Relaxed surfaces of Hf5ZrS8 (Pm)

Miller indices refer to the conventional cell with roughly a = 6.1 Å, b = 3.5 Å, c = 12.7 Å, beta = 90.1°. A slab's termination, or an adsorbate's site, needn't be the most stable one. Unless it was free, the lattice is the bulk crystal's, which may come from another functional.

A (101) slab (10 Hf, 16 S and 2 Zr atoms), relaxed in RPBE with the first 8 atoms held:
28
Lattice="3.5582 0 0 0 13.9847 0 0 0 25.4587" pbc="T T F"
S 1.779 9.247 11.046
S 0 6.178 11.641
Hf 1.779 11.601 12.147
S 0 13.49 12.439
S 0 3.221 13.019
Hf 1.779 5.106 13.237
S 0 10.55 13.797
S 1.779 7.434 14.292
S 0 0.7 7.393
Hf 1.779 2.264 8.136
S 0 8.007 8.323
S 1.779 4.687 8.673
S 1.779 12.082 9.401
Hf 0 10.24 9.573
Hf 1.779 6.909 9.855
Hf 0 13.91 9.942
S 1.779 1.743 10.548
Zr 0 3.792 10.486
S 1.779 0.914 14.818
Hf 0 12.926 14.925
Hf 0 2.654 15.542
Hf 1.779 9.669 15.553
Zr 0 6.441 15.838
S 1.779 4.545 15.947
S 1.779 11.99 16.662
S 0 8.698 17.114
Hf 1.779 0.445 17.274
S 0 1.96 18.097

A (101) slab (10 Hf, 16 S and 2 Zr atoms), relaxed in RPBE with the first 14 atoms held:
28
Lattice="3.5582 0 0 0 13.9847 0 0 0 25.4587" pbc="T T F"
S 0 0.7 6.143
Hf 1.779 2.264 6.886
S 0 8.007 7.073
S 1.779 4.687 7.423
S 1.779 12.082 8.151
Hf 0 10.24 8.323
Hf 1.779 6.909 8.605
Hf 0 13.91 8.692
Zr 0 3.792 9.236
S 1.779 1.743 9.298
S 1.779 9.247 9.796
S 0 6.178 10.391
Hf 1.779 11.601 10.897
S 0 13.49 11.189
S 0 3.338 11.845
Hf 1.779 5.201 12.053
S 0 10.626 12.613
S 1.779 7.599 12.962
S 1.779 1.01 13.578
Hf 0 13.02 13.695
Hf 0 2.754 14.338
Hf 1.779 9.734 14.343
Zr 0 6.586 14.546
S 1.779 4.677 14.742
S 1.779 12.088 15.429
S 0 8.783 15.899
Hf 1.779 0.544 16.041
S 0 2.039 16.89

A (101) slab (10 Hf, 16 S and 2 Zr atoms), relaxed in RPBE with the first 14 atoms held:
28
Lattice="3.5582 0 0 0 13.9847 0 0 0 25.4587" pbc="T T F"
S 0 1.96 6.112
Hf 1.779 0.445 6.935
S 0 8.698 7.094
S 1.779 11.99 7.547
S 1.779 4.545 8.261
Zr 0 6.441 8.37
Hf 0 2.654 8.667
Hf 1.779 9.669 8.655
Hf 0 12.926 9.283
S 1.779 0.914 9.39
S 1.779 7.434 9.916
S 0 10.55 10.411
Hf 1.779 5.106 10.972
S 0 3.221 11.189
S 0 13.381 11.839
Hf 1.779 11.508 12.104
S 0 6.093 12.658
S 1.779 9.062 12.978
S 1.779 1.623 13.693
Zr 0 3.698 13.749
Hf 0 13.756 14.315
Hf 1.779 6.849 14.385
Hf 0 10.069 14.511
S 1.779 11.903 14.823
S 1.779 4.603 15.556
S 0 7.951 15.897
Hf 1.779 2.18 16.092
S 0 0.604 16.835

A (101) slab with H added as an adsorbate (1 H, 20 Hf, 32 S and 4 Zr atoms), relaxed in RPBE with the first 28 atoms held:
57
Lattice="7.1164 0 0 0 13.9847 0 0 0 25.4587" pbc="T T F"
S 0 1.96 6.112
S 3.558 1.96 6.112
Hf 1.779 0.445 6.935
Hf 5.337 0.445 6.935
S 0 8.698 7.094
S 3.558 8.698 7.094
S 1.779 11.99 7.547
S 5.337 11.99 7.547
S 1.779 4.545 8.261
S 5.337 4.545 8.261
Zr 0 6.441 8.37
Zr 3.558 6.441 8.37
Hf 0 2.654 8.667
Hf 3.558 2.654 8.667
Hf 1.779 9.669 8.655
Hf 5.337 9.669 8.655
Hf 0 12.926 9.283
Hf 3.558 12.926 9.283
S 1.779 0.914 9.39
S 5.337 0.914 9.39
S 1.779 7.434 9.916
S 5.337 7.434 9.916
S 0 10.55 10.411
S 3.558 10.55 10.411
Hf 1.779 5.106 10.972
Hf 5.337 5.106 10.972
S 0 3.221 11.189
S 3.558 3.221 11.189
S 0.001 13.405 11.81
S 3.562 13.401 11.872
Hf 1.783 11.522 12.097
Hf 5.338 11.518 12.064
S 0.001 6.104 12.642
S 3.554 6.091 12.634
S 5.347 9.081 12.949
S 1.778 9.067 12.955
S 5.344 1.637 13.818
S 1.761 1.712 13.785
Zr 3.553 3.718 13.772
Zr 7.108 3.706 13.76
Hf 0.128 13.717 14.289
Hf 1.786 6.857 14.361
Hf 5.33 6.854 14.35
Hf 3.435 13.807 14.375
Hf 0.003 10.083 14.488
Hf 3.565 10.064 14.479
S 1.804 11.861 14.836
S 5.324 11.948 14.755
S 1.783 4.642 15.546
S 5.319 4.634 15.553
S 3.562 7.955 15.87
S 7.114 7.951 15.863
Hf 1.579 2.238 16.24
Hf 5.516 2.235 16.231
S 7.102 0.339 16.747
S 3.544 0.751 16.851
H 7.104 3.038 17.184

A (101) slab with H added as an adsorbate (1 H, 20 Hf, 32 S and 4 Zr atoms), relaxed in RPBE with the first 28 atoms held:
57
Lattice="7.1164 0 0 0 13.9847 0 0 0 25.4587" pbc="T T F"
S 0 0.7 6.143
S 3.558 0.7 6.143
Hf 1.779 2.264 6.886
Hf 5.337 2.264 6.886
S 0 8.007 7.073
S 3.558 8.007 7.073
S 1.779 4.687 7.423
S 5.337 4.687 7.423
S 1.779 12.082 8.151
S 5.337 12.082 8.151
Hf 0 10.24 8.323
Hf 3.558 10.24 8.323
Hf 1.779 6.909 8.605
Hf 5.337 6.909 8.605
Hf 0 13.91 8.692
Hf 3.558 13.91 8.692
Zr 0 3.792 9.236
Zr 3.558 3.792 9.236
S 1.779 1.743 9.298
S 5.337 1.743 9.298
S 1.779 9.247 9.796
S 5.337 9.247 9.796
S 0 6.178 10.391
S 3.558 6.178 10.391
Hf 1.779 11.601 10.897
Hf 5.337 11.601 10.897
S 0 13.49 11.189
S 3.558 13.49 11.189
S 0 3.307 11.801
S 3.558 3.309 11.862
Hf 1.779 5.181 12.044
Hf 5.337 5.182 12.042
S 0 10.614 12.601
S 3.558 10.618 12.59
S 1.778 7.584 12.927
S 5.339 7.584 12.925
S 1.777 0.986 13.703
S 5.34 0.991 13.708
Hf 3.559 12.987 13.696
Hf 7.116 13.005 13.696
Hf 0.008 2.853 14.288
Hf 1.785 9.705 14.317
Hf 5.331 9.703 14.316
Hf 3.55 2.79 14.376
Zr 3.559 6.583 14.519
Zr 7.115 6.567 14.52
S 1.794 4.694 14.724
S 5.322 4.688 14.72
S 1.797 12.041 15.406
S 5.32 12.041 15.407
S 0 8.776 15.865
S 3.558 8.775 15.878
Hf 1.584 0.455 16.169
Hf 5.533 0.453 16.172
S 3.558 1.901 16.843
S 7.115 2.324 16.765
H 0.002 13.594 17.081
